Relaxed structures from a DFT study of these cases:
- a regular C-C bond with added 2 F near the interface of SiO2 on the polar faces of 4H-SiC (model 4)
- a regular C-C bond near the interface of SiO2 on the polar faces of 4H-SiC (model 4)

They can include metastable forms and reference structures, such as a clean host or a free molecule. Learned potentials proposed many of the starting structures, and made any amorphous part.

A periodic cell (C92F2H8O62Si118, charge -2), relaxed in r2SCAN:
282
Lattice="11.0972 0 0 -0.4268 11.089 0 -0.2095 -0.4619 25.8273" pbc="T T T"
C 10.207 9.207 0.55
C 8.88 4.112 0.64
C 1.641 0.385 0.703
C 9.732 1.114 0.713
C 6.705 1.908 0.679
C 0.758 3.322 0.701
C 7.173 9.951 0.7
C 4.176 10.658 0.735
C 3.763 2.567 0.82
C 5.914 4.707 0.801
C 2.94 5.526 0.77
C -0.05 6.271 0.755
C 8.039 7.025 0.785
C 5.067 7.729 0.821
C 2.179 8.553 0.758
Si 6.31 0.144 1.26
Si 0.346 1.601 1.341
Si 8.444 2.363 1.297
Si 10.589 4.561 1.34
Si 1.674 6.78 1.304
Si 9.763 7.513 1.308
Si 0.8 9.739 1.309
Si 8.916 10.451 1.265
Si 3.344 0.835 1.374
Si 2.474 3.81 1.354
Si 7.621 5.296 1.369
Si 4.638 5.999 1.361
Si 6.765 8.228 1.393
Si 5.439 3.049 1.512
Si 3.837 8.964 1.513
C 6.343 0.125 3.191
C 0.359 1.595 3.225
C 8.463 2.344 3.204
C 2.484 3.809 3.248
C 10.597 4.552 3.228
C 1.657 6.786 3.213
C 9.759 7.52 3.209
C 0.791 9.722 3.208
C 8.908 10.457 3.18
C 3.349 0.843 3.258
C 5.47 3.056 3.34
C 7.618 5.289 3.253
C 4.649 6.014 3.257
C 6.769 8.25 3.266
C 3.804 8.983 3.341
Si 9.745 1.101 3.841
Si -0.059 6.287 3.848
Si 1.638 0.359 3.869
Si 6.772 1.83 3.888
Si 3.753 2.57 3.913
Si 0.778 3.32 3.872
Si 8.897 4.057 3.873
Si 5.918 4.795 3.912
Si 2.926 5.538 3.868
Si 8.056 7.019 3.874
Si 5.077 7.739 3.919
Si 2.071 8.495 3.886
Si 10.179 9.235 3.85
Si 7.195 9.981 3.85
Si 4.222 10.724 3.899
C 1.64 0.365 5.748
C 9.745 1.103 5.729
C 0.779 3.318 5.748
C 2.923 5.54 5.746
C -0.064 6.281 5.732
C 8.05 7.018 5.75
C 10.177 9.242 5.732
C 7.191 9.983 5.737
C 6.771 1.836 5.766
C 3.768 2.577 5.777
C 8.897 4.054 5.75
C 5.917 4.799 5.777
C 5.065 7.755 5.781
C 2.066 8.501 5.758
C 4.215 10.725 5.771
Si 8.048 0.608 6.402
Si 5.06 1.353 6.426
Si 2.062 2.095 6.406
Si 10.172 2.823 6.398
Si 7.197 3.563 6.413
Si 4.202 4.305 6.402
Si 1.212 5.045 6.38
Si 9.326 5.781 6.387
Si 6.341 6.526 6.409
Si 3.35 7.263 6.401
Si 0.357 8.008 6.386
Si 8.469 8.75 6.381
Si 5.489 9.489 6.415
Si 2.501 10.229 6.401
Si 10.6 10.968 6.383
C -0.068 -0.111 8.263
C 8.046 0.609 8.28
C 5.059 1.353 8.309
C 2.068 2.107 8.283
C 10.169 2.823 8.289
C 7.194 3.565 8.295
C 4.206 4.303 8.272
C 1.211 5.045 8.256
C 9.319 5.782 8.267
C 6.329 6.534 8.275
C 3.347 7.262 8.278
C 0.355 8.011 8.267
C 8.464 8.753 8.26
C 5.483 9.495 8.304
C 2.501 10.233 8.281
Si 1.645 0.386 8.904
Si 9.739 1.097 8.941
Si 6.773 1.836 8.948
Si 3.782 2.588 8.946
Si 0.776 3.331 8.923
Si 8.899 4.06 8.941
Si 5.909 4.806 8.915
Si 2.923 5.523 8.9
Si -0.067 6.273 8.887
Si 8.033 7.023 8.891
Si 5.05 7.767 8.933
Si 2.072 8.502 8.903
Si 10.169 9.257 8.888
Si 7.196 9.984 8.939
Si 4.2 10.723 8.968
C -0.062 6.277 10.747
C 8.032 7.029 10.744
C 10.174 9.265 10.749
C 1.649 0.4 10.759
C 9.729 1.094 10.829
C 6.783 1.826 10.805
C 3.801 2.593 10.822
C 0.765 3.338 10.802
C 8.899 4.069 10.829
C 5.906 4.82 10.764
C 2.92 5.508 10.76
C 5.04 7.775 10.811
C 2.071 8.5 10.765
C 7.196 9.982 10.821
C 4.193 10.723 10.865
Si 9.752 7.526 11.316
Si 0.339 1.601 11.415
Si 2.49 3.777 11.441
Si 7.602 5.308 11.425
Si 4.618 6.028 11.403
Si 1.657 6.754 11.361
Si 6.763 8.262 11.429
Si 0.796 9.759 11.35
Si 6.345 0.131 11.504
Si 3.346 0.897 11.488
Si 8.46 2.348 11.519
Si 5.56 3.092 11.493
Si 10.599 4.591 11.486
Si 3.748 8.998 11.514
Si 8.898 10.449 11.507
C 9.77 7.54 13.124
C 5.856 3.182 13.232
C 1.701 6.698 13.197
C 0.813 9.772 13.181
C 0.313 1.59 13.267
C 2.425 3.672 13.343
C 7.637 5.391 13.293
C 4.604 6.026 13.269
C 6.771 8.258 13.312
C 6.382 0.131 13.376
C 3.238 0.993 13.394
C 8.538 2.352 13.418
C 3.727 9.02 13.443
C 10.592 4.648 13.459
C 8.912 10.401 13.509
Si 8.131 7.078 13.815
Si 1.578 0.363 13.872
C 3.277 2.49 13.948
H 4.309 2.798 13.859
Si 5.926 4.83 13.857
Si 2.927 5.439 13.872
Si 0 6.494 13.916
Si 5.06 7.741 13.922
Si 1.923 8.441 13.914
Si 10.343 9.108 13.928
Si 9.755 1.086 13.994
Si 0.692 3.301 13.958
Si 8.846 4.139 13.997
Si 7.13 9.949 14.045
Si 6.782 1.883 14.092
Si 4.639 -0.166 14.153
F 5.121 1.308 15.118
C 0.38 8.023 15.145
F 3.013 2.477 15.336
O 8.461 7.068 15.437
O 1.374 0.395 15.518
O 5.726 4.94 15.501
O 2.831 5.447 15.508
O 5.371 7.532 15.545
O 9.974 1.077 15.643
O 0.573 3.04 15.6
O 8.654 4.431 15.631
O 7.305 2.005 15.698
O 6.823 9.856 15.694
O 4.183 10.189 15.676
Si 0.359 1.512 16.152
H 0.386 8.08 16.226
Si 8.486 5.814 16.467
Si 5.647 6.23 16.482
Si 5.481 10.093 16.619
Si 2.947 5.488 17.104
Si 6.803 1.808 17.202
O 7.08 6.079 17.294
O 9.806 5.813 17.407
O 6.185 0.35 17.474
O 4.348 6.258 17.47
O 5.654 2.894 17.57
O 1.5 6.106 17.556
O 0.519 1.472 17.747
O 3.246 4.103 17.899
O 5.072 9.112 17.887
Si 0.02 6.247 18.213
O 8.022 1.878 18.313
Si 4.55 3.429 18.598
O -0.274 7.807 18.581
Si 0.262 0.913 19.222
O 10.519 10.415 19.19
Si 4.636 9.648 19.35
O 3.922 -0.289 19.378
O 3.862 2.27 19.455
O 0.078 5.292 19.551
Si 0.014 8.984 19.641
O 5.427 4.322 19.669
Si 8.546 1.956 19.837
O 1.609 9.053 19.841
O 10.172 1.821 19.867
O 1.637 0.991 20.077
Si 3.255 0.969 20.128
O 5.914 10.205 20.122
O 2.301 6.513 20.266
O 4.079 8.427 20.285
O 7.954 3.379 20.408
Si 1.12 5.494 20.747
Si 2.572 8.063 20.676
Si 6.462 3.885 20.839
O 8.09 0.776 20.881
O 8.191 9.224 20.939
O 10.563 8.506 21.096
Si 7.095 10.386 21.156
O 1.831 4.179 21.384
O 5.831 2.596 21.587
O 3.69 1.052 21.71
O 8.595 6.726 21.735
Si 9.144 8.248 21.793
O 6.548 5.13 21.876
O 0.422 6.195 22.035
O 2.172 8.224 22.26
Si 4.588 2.142 22.486
Si 7.495 6.091 22.748
O 6.601 10.088 22.674
O 3.784 3.482 22.93
Si 2.454 4.363 22.886
Si 1.407 7.023 23.052
O 2.626 5.938 23.319
O 6.64 7.367 23.371
O 9.183 8.558 23.402
Si 6.26 8.932 23.753
O 5.206 1.53 23.867
O 8.238 5.165 23.895
O 7.651 2.54 24.047
O 4.65 9.027 23.953
O 2.97 -0.35 24.137
O 0.989 1.421 24.103
O 10.118 3.243 24.088
O 1.47 3.911 24.061
O -0.016 10.047 24.069
O 0.327 7.456 24.185
Si 10.37 8.671 24.514
Si 8.65 3.72 24.58
Si 1.472 -0.005 24.677
Si 0.472 2.838 24.684
Si 6.263 2.266 24.852
Si 3.468 9.619 24.872
O 7.052 9.423 25.079
O 5.732 3.828 25.207
O 2.452 8.322 25.193
H 9.527 0.659 25.44
H 2.766 5.074 25.507
H -0.264 5.791 25.488
H 7.786 6.57 25.522
H 3.617 2.118 25.554
H 4.803 7.274 25.556

A periodic cell (C92F2H8O62Si118, charge -1, net moment 1 μB), relaxed in r2SCAN:
282
Lattice="11.0972 0 0 -0.4268 11.089 0 -0.2095 -0.4619 25.8273" pbc="T T T"
C 8.878 4.109 0.648
C 10.205 9.205 0.556
C 1.639 0.383 0.71
C 9.73 1.113 0.719
C 6.704 1.907 0.687
C 0.756 3.321 0.707
C 7.171 9.95 0.705
C 4.174 10.657 0.742
C 3.761 2.566 0.827
C 5.913 4.706 0.807
C 2.938 5.525 0.777
C -0.052 6.269 0.762
C 8.037 7.024 0.792
C 5.064 7.728 0.829
C 2.176 8.551 0.765
Si 6.308 0.143 1.263
Si 0.344 1.599 1.345
Si 8.442 2.362 1.301
Si 10.587 4.559 1.343
Si 1.672 6.779 1.307
Si 9.761 7.511 1.311
Si 0.797 9.738 1.313
Si 8.914 10.45 1.268
Si 3.342 0.833 1.378
Si 2.472 3.809 1.357
Si 7.62 5.295 1.372
Si 4.636 5.998 1.364
Si 6.763 8.227 1.395
Si 5.437 3.048 1.516
Si 3.834 8.963 1.517
C 6.34 0.123 3.198
C 0.356 1.593 3.232
C 8.461 2.343 3.211
C 10.596 4.551 3.235
C 1.655 6.785 3.22
C 9.757 7.518 3.216
C 0.788 9.72 3.215
C 8.905 10.456 3.186
C 3.347 0.842 3.266
C 5.468 3.055 3.348
C 2.482 3.807 3.255
C 7.616 5.288 3.26
C 4.647 6.012 3.264
C 6.767 8.249 3.272
C 3.802 8.982 3.349
Si 9.742 1.099 3.843
Si -0.061 6.285 3.85
Si 1.635 0.358 3.871
Si 6.77 1.828 3.89
Si 3.751 2.569 3.916
Si 0.776 3.319 3.874
Si 8.895 4.056 3.874
Si 5.916 4.794 3.914
Si 2.924 5.537 3.869
Si 8.054 7.018 3.876
Si 5.075 7.738 3.921
Si 2.068 8.494 3.887
Si 10.177 9.234 3.852
Si 7.193 9.98 3.852
Si 4.22 10.723 3.901
C 9.742 1.101 5.737
C -0.067 6.28 5.739
C 10.174 9.241 5.739
C 7.188 9.982 5.745
C 1.637 0.364 5.756
C 6.768 1.835 5.773
C 3.766 2.576 5.786
C 0.778 3.316 5.756
C 8.895 4.053 5.757
C 5.915 4.798 5.784
C 2.921 5.539 5.753
C 8.047 7.017 5.757
C 5.062 7.753 5.788
C 2.063 8.5 5.765
C 4.212 10.724 5.779
Si 8.045 0.607 6.403
Si 5.059 1.351 6.426
Si 2.06 2.093 6.407
Si 10.17 2.821 6.398
Si 7.195 3.562 6.412
Si 4.2 4.304 6.402
Si 1.21 5.044 6.381
Si 9.324 5.78 6.386
Si 6.338 6.525 6.41
Si 3.346 7.262 6.4
Si 0.353 8.006 6.387
Si 8.466 8.749 6.382
Si 5.486 9.488 6.414
Si 2.498 10.227 6.401
Si 10.597 10.966 6.384
C 11.026 -0.113 8.271
C 8.041 0.608 8.29
C 5.059 1.351 8.317
C 2.067 2.106 8.294
C 10.167 2.821 8.294
C 7.194 3.565 8.3
C 4.205 4.303 8.28
C 1.208 5.044 8.262
C 9.316 5.781 8.272
C 6.325 6.532 8.283
C 3.343 7.261 8.284
C 0.351 8.01 8.274
C 8.46 8.752 8.266
C 5.48 9.492 8.31
C 2.497 10.231 8.288
Si 1.641 0.382 8.904
Si 9.736 1.096 8.939
Si 6.773 1.839 8.947
Si 3.782 2.586 8.938
Si 0.773 3.331 8.921
Si 8.9 4.059 8.937
Si 5.909 4.804 8.91
Si 2.918 5.524 8.896
Si -0.071 6.272 8.888
Si 8.031 7.023 8.888
Si 5.045 7.766 8.93
Si 2.067 8.5 8.903
Si 10.165 9.255 8.89
Si 7.192 9.981 8.938
Si 4.197 10.718 8.964
C 8.026 7.031 10.747
C 1.643 0.397 10.767
C 9.724 1.09 10.833
C 6.781 1.838 10.822
C 3.8 2.591 10.83
C 0.762 3.336 10.806
C 8.901 4.067 10.832
C 5.91 4.812 10.774
C 2.917 5.507 10.765
C -0.067 6.274 10.754
C 5.034 7.77 10.815
C 2.064 8.497 10.772
C 10.167 9.263 10.757
C 7.189 9.983 10.825
C 4.189 10.72 10.87
Si 9.748 7.524 11.32
Si 0.332 1.6 11.416
Si 2.482 3.78 11.43
Si 7.61 5.313 11.412
Si 4.613 6.029 11.405
Si 1.65 6.752 11.366
Si 6.755 8.261 11.43
Si 0.787 9.754 11.356
Si 6.342 0.126 11.507
Si 3.337 0.888 11.477
Si 8.468 2.344 11.517
Si 5.536 3.089 11.456
Si 10.596 4.59 11.489
Si 3.74 8.992 11.509
Si 8.891 10.446 11.511
C 9.75 7.527 13.13
C 1.688 6.686 13.205
C 0.798 9.765 13.19
C 0.292 1.593 13.268
C 5.691 3.156 13.307
C 2.438 3.659 13.335
C 7.613 5.354 13.287
C 4.591 6.027 13.275
C 6.759 8.247 13.315
C 6.363 0.116 13.377
C 3.239 0.996 13.399
C 8.478 2.358 13.422
C 3.711 9.014 13.447
C 10.581 4.64 13.471
C 8.898 10.402 13.52
H 4.654 2.912 13.635
Si 8.111 7.059 13.815
Si 1.555 0.359 13.878
C 3.144 2.44 13.916
Si 5.912 4.864 13.887
Si 2.917 5.443 13.888
Si -0.016 6.487 13.928
Si 5.051 7.741 13.932
Si 1.901 8.431 13.928
Si 10.322 9.099 13.938
Si 9.727 1.095 14.001
Si 0.687 3.297 13.962
Si 8.836 4.127 14.015
Si 4.626 -0.228 14.122
Si 7.121 9.938 14.052
Si 6.732 1.844 14.17
F 5.206 1.372 15.105
C 0.362 8.015 15.153
F 3.19 2.543 15.281
O 8.438 7.052 15.434
O 1.403 0.42 15.524
O 5.717 4.953 15.519
O 2.829 5.436 15.517
O 9.989 1.108 15.64
O 0.651 3.035 15.602
O 8.64 4.431 15.64
O 5.355 7.536 15.551
O 7.355 2.003 15.733
O 6.803 9.855 15.694
O 4.175 10.245 15.676
Si 0.373 1.52 16.169
H 0.368 8.071 16.235
Si 8.477 5.814 16.484
Si 5.635 6.247 16.507
Si 5.47 10.112 16.63
Si 2.939 5.483 17.12
Si 6.828 1.815 17.239
O 7.07 6.088 17.306
O 9.802 5.817 17.41
O 6.19 0.362 17.482
O 4.331 6.273 17.48
O 5.672 2.902 17.575
O 1.487 6.091 17.554
O 0.513 1.476 17.759
O 3.264 4.096 17.892
O 5.05 9.122 17.878
Si 0.014 6.246 18.229
O 8.04 1.876 18.343
Si 4.564 3.427 18.611
O -0.271 7.81 18.579
Si 0.265 0.912 19.241
O 10.522 10.415 19.194
O 3.927 -0.291 19.384
Si 4.635 9.643 19.359
O 3.872 2.263 19.453
O 0.07 5.29 19.56
Si 0.015 8.983 19.649
O 5.438 4.322 19.677
O 1.61 9.053 19.845
O 10.181 1.82 19.892
Si 8.555 1.955 19.874
O 1.645 0.993 20.081
Si 3.262 0.967 20.138
O 5.928 10.193 20.109
O 2.292 6.512 20.263
O 4.078 8.419 20.285
O 7.96 3.379 20.432
Si 2.57 8.059 20.682
Si 1.116 5.492 20.758
O 8.089 0.771 20.9
Si 6.465 3.885 20.859
O 8.196 9.221 20.944
O 10.564 8.497 21.098
Si 7.095 10.376 21.162
O 1.832 4.178 21.389
O 5.829 2.592 21.594
O 3.693 1.049 21.717
O 8.591 6.722 21.742
Si 9.144 8.242 21.8
O 6.543 5.129 21.892
O 0.42 6.194 22.044
O 2.172 8.22 22.264
Si 4.588 2.14 22.497
O 6.589 10.077 22.673
Si 7.494 6.09 22.76
O 3.783 3.478 22.938
Si 2.454 4.361 22.893
Si 1.408 7.021 23.061
O 2.628 5.937 23.324
O 6.64 7.363 23.385
O 9.184 8.554 23.408
Si 6.256 8.927 23.761
O 5.206 1.526 23.877
O 8.24 5.164 23.905
O 4.646 9.021 23.962
O 2.969 -0.352 24.143
O 0.991 1.42 24.109
O 7.65 2.538 24.054
O 10.117 3.239 24.095
O 1.468 3.912 24.068
O -0.018 10.046 24.075
O 0.328 7.454 24.193
Si 10.37 8.669 24.519
Si 8.65 3.717 24.585
Si 1.471 -0.006 24.682
Si 0.471 2.837 24.689
Si 6.263 2.265 24.859
Si 3.466 9.617 24.878
O 7.049 9.427 25.083
O 5.729 3.825 25.215
O 2.45 8.32 25.202
H 9.525 0.658 25.447
H 2.764 5.073 25.514
H -0.266 5.79 25.495
H 7.784 6.568 25.529
H 3.616 2.116 25.561
H 4.799 7.273 25.563

A periodic cell (C92F2H8O62Si118, charge -1, net moment 1 μB), relaxed in r2SCAN:
282
Lattice="11.0972 0 0 -0.4268 11.089 0 -0.2095 -0.4619 25.8273" pbc="T T T"
C 10.216 9.213 0.549
C 8.89 4.116 0.642
C 1.65 0.391 0.701
C 9.741 1.12 0.711
C 6.717 1.915 0.681
C 0.768 3.328 0.699
C 7.182 9.959 0.694
C 4.185 10.663 0.735
C 3.773 2.573 0.818
C 5.925 4.714 0.801
C 2.949 5.532 0.767
C -0.042 6.277 0.753
C 8.048 7.031 0.785
C 5.076 7.735 0.82
C 2.187 8.558 0.756
Si 6.319 0.151 1.254
Si 0.355 1.607 1.335
Si 8.454 2.369 1.294
Si 2.483 3.815 1.347
Si 10.598 4.566 1.335
Si 1.682 6.786 1.296
Si 9.772 7.519 1.303
Si 0.808 9.745 1.303
Si 8.925 10.457 1.259
Si 3.353 0.84 1.368
Si 7.631 5.302 1.365
Si 4.648 6.005 1.355
Si 6.774 8.235 1.385
Si 5.449 3.055 1.508
Si 3.845 8.97 1.508
C 6.351 0.129 3.19
C 0.365 1.599 3.223
C 8.472 2.349 3.205
C 2.492 3.813 3.244
C 10.604 4.558 3.226
C 1.663 6.791 3.209
C 9.766 7.525 3.209
C 0.797 9.726 3.205
C 8.915 10.463 3.178
C 3.356 0.847 3.255
C 5.479 3.061 3.339
C 7.626 5.295 3.253
C 4.657 6.018 3.255
C 6.777 8.256 3.263
C 3.811 8.987 3.339
Si 9.752 1.106 3.836
Si -0.052 6.292 3.84
Si 10.185 9.24 3.845
Si 7.204 9.987 3.844
Si 1.643 0.363 3.859
Si 6.781 1.834 3.881
Si 3.761 2.574 3.903
Si 0.784 3.325 3.861
Si 8.905 4.063 3.867
Si 5.926 4.799 3.904
Si 2.933 5.543 3.856
Si 8.064 7.025 3.869
Si 5.086 7.744 3.909
Si 2.076 8.499 3.876
Si 4.23 10.728 3.889
C 1.643 0.367 5.743
C 9.749 1.107 5.732
C 0.783 3.323 5.742
C 2.928 5.545 5.739
C -0.06 6.286 5.73
C 10.181 9.246 5.733
C 7.199 9.989 5.739
C 6.778 1.84 5.765
C 3.773 2.58 5.771
C 8.903 4.059 5.752
C 5.925 4.802 5.774
C 8.055 7.023 5.752
C 5.073 7.757 5.777
C 2.069 8.505 5.753
C 4.221 10.727 5.766
Si 8.052 0.613 6.401
Si 5.069 1.355 6.408
Si 2.063 2.098 6.386
Si 10.177 2.827 6.391
Si 7.203 3.566 6.407
Si 4.208 4.311 6.383
Si 1.217 5.05 6.367
Si 9.331 5.785 6.381
Si 6.346 6.527 6.402
Si 3.355 7.27 6.383
Si 0.36 8.012 6.378
Si 8.473 8.754 6.38
Si 5.498 9.491 6.402
Si 2.506 10.233 6.386
Si 10.603 10.971 6.377
C 1.215 5.051 8.248
C -0.069 -0.109 8.266
C 8.046 0.616 8.294
C 5.067 1.353 8.296
C 2.064 2.108 8.265
C 10.174 2.827 8.29
C 7.2 3.567 8.3
C 4.21 4.308 8.257
C 9.322 5.785 8.268
C 6.332 6.529 8.279
C 3.353 7.271 8.264
C 0.355 8.014 8.266
C 8.465 8.755 8.27
C 5.493 9.494 8.296
C 2.505 10.236 8.273
Si 1.646 0.388 8.886
Si 9.742 1.104 8.941
Si 6.77 1.845 8.948
Si 3.779 2.587 8.891
Si 0.782 3.338 8.906
Si 8.907 4.064 8.937
Si 5.91 4.8 8.905
Si 2.928 5.535 8.87
Si -0.064 6.276 8.88
Si 8.036 7.022 8.889
Si 5.055 7.768 8.913
Si 2.074 8.505 8.885
Si 10.171 9.259 8.89
Si 7.199 9.989 8.941
Si 4.21 10.719 8.94
C 1.647 0.401 10.748
C 2.93 5.525 10.73
C -0.061 6.275 10.748
C 9.729 1.104 10.841
C 6.765 1.848 10.837
C 3.779 2.584 10.753
C 0.776 3.347 10.794
C 8.908 4.07 10.835
C 5.901 4.798 10.779
C 8.027 7.023 10.752
C 5.048 7.773 10.799
C 2.07 8.501 10.752
C 10.173 9.265 10.762
C 7.196 9.995 10.839
C 4.207 10.714 10.841
Si 1.657 6.756 11.347
Si 9.752 7.521 11.322
Si 0.8 9.761 11.345
Si 3.353 0.881 11.428
Si 0.348 1.615 11.406
Si 5.466 3.071 11.441
Si 2.506 3.801 11.391
Si 7.602 5.296 11.416
Si 4.617 6.037 11.389
Si 6.766 8.265 11.426
Si 6.341 0.135 11.519
Si 8.456 2.353 11.523
Si 10.613 4.587 11.492
Si 3.748 8.985 11.472
Si 8.904 10.459 11.519
C 9.747 7.518 13.136
C 1.693 6.695 13.187
C 0.843 9.807 13.18
C 0.328 1.622 13.256
C 5.262 3.045 13.342
C 2.627 3.67 13.303
C 7.559 5.285 13.298
C 4.594 6.047 13.258
C 6.773 8.257 13.31
C 6.336 0.123 13.42
C 3.382 1.062 13.355
C 8.411 2.366 13.427
C 3.719 8.982 13.413
C 10.646 4.611 13.489
C 8.916 10.427 13.537
C 3.75 2.605 13.563
Si 8.091 7.029 13.813
Si 1.644 0.43 13.853
Si 5.798 4.785 13.887
Si 2.934 5.464 13.871
Si -0.002 6.482 13.926
Si 5.076 7.731 13.915
Si 1.904 8.434 13.908
Si 10.347 9.118 13.931
Si 9.739 1.138 14.009
Si 0.853 3.283 13.956
Si 8.85 4.105 14.023
Si 4.181 10.753 14.031
Si 7.138 9.949 14.068
Si 6.591 1.859 14.225
C 0.383 8.023 15.138
F 5.121 1.549 15.307
O 8.431 7.033 15.426
O 1.428 0.391 15.489
O 5.666 4.918 15.522
O 2.832 5.432 15.505
O 5.379 7.523 15.529
O 10.052 1.225 15.631
O 0.891 3.011 15.595
O 8.664 4.419 15.646
O 4.206 10.287 15.628
O 7.343 2.009 15.738
O 6.819 9.851 15.706
Si 0.469 1.531 16.166
H 0.393 8.092 16.219
H 3.962 1.531 16.35
Si 8.48 5.802 16.484
Si 5.628 6.232 16.494
Si 5.476 10.131 16.62
F 3.298 1.563 17.023
Si 2.939 5.501 17.115
Si 6.841 1.827 17.261
O 7.061 6.06 17.288
O 9.798 5.832 17.416
O 6.202 0.369 17.483
O 1.482 6.105 17.534
O 4.323 6.313 17.458
O 5.704 2.916 17.645
O 0.519 1.476 17.756
O 3.282 4.146 17.929
O 5.016 9.146 17.852
Si 0.018 6.263 18.227
O 8.071 1.87 18.34
O -0.26 7.828 18.573
Si 4.566 3.451 18.651
Si 0.282 0.926 19.241
O -0.565 10.43 19.201
Si 4.643 9.67 19.347
O 3.964 -0.241 19.4
O 3.883 2.349 19.578
O 0.083 5.307 19.556
Si 0.03 8.999 19.647
O 5.456 4.367 19.695
O 1.626 9.076 19.836
O 10.2 1.834 19.898
Si 8.574 1.963 19.876
O 1.66 1.008 20.083
O 5.971 10.177 20.068
Si 3.276 1.001 20.156
O 2.303 6.534 20.252
O 4.089 8.447 20.277
O 7.97 3.386 20.427
Si 2.583 8.08 20.674
Si 1.133 5.508 20.751
O 8.101 0.777 20.896
Si 6.478 3.897 20.865
O 8.225 9.231 20.939
O -0.51 8.501 21.096
Si 7.114 10.378 21.145
O 1.851 4.196 21.381
O 5.847 2.602 21.603
O 3.699 1.043 21.743
O 8.609 6.73 21.739
Si 9.166 8.249 21.795
O 6.566 5.131 21.909
O 0.437 6.206 22.039
O 2.187 8.234 22.258
Si 4.598 2.147 22.497
O 6.592 10.077 22.651
Si 7.517 6.1 22.763
O 3.796 3.488 22.939
Si 2.47 4.374 22.886
Si 1.425 7.033 23.055
O 2.644 5.949 23.32
O 6.66 7.371 23.388
O 9.198 8.562 23.403
Si 6.269 8.935 23.751
O 5.217 1.534 23.879
O 8.266 5.178 23.91
O 7.664 2.549 24.048
O 4.66 9.025 23.956
O 2.982 -0.347 24.139
O 1.009 1.43 24.101
O 10.13 3.243 24.088
O 1.478 3.926 24.059
O -0.007 10.057 24.069
O 0.344 7.465 24.188
Si 10.384 8.678 24.512
Si 8.665 3.725 24.58
Si 1.484 0.002 24.673
Si 0.486 2.846 24.679
Si 6.277 2.274 24.852
Si 3.479 9.623 24.87
O 7.06 9.447 25.071
O 5.745 3.835 25.209
O 2.465 8.325 25.194
H 9.534 0.666 25.439
H 2.776 5.08 25.504
H -0.257 5.798 25.486
H 7.795 6.574 25.523
H 3.63 2.123 25.552
H 4.811 7.279 25.555
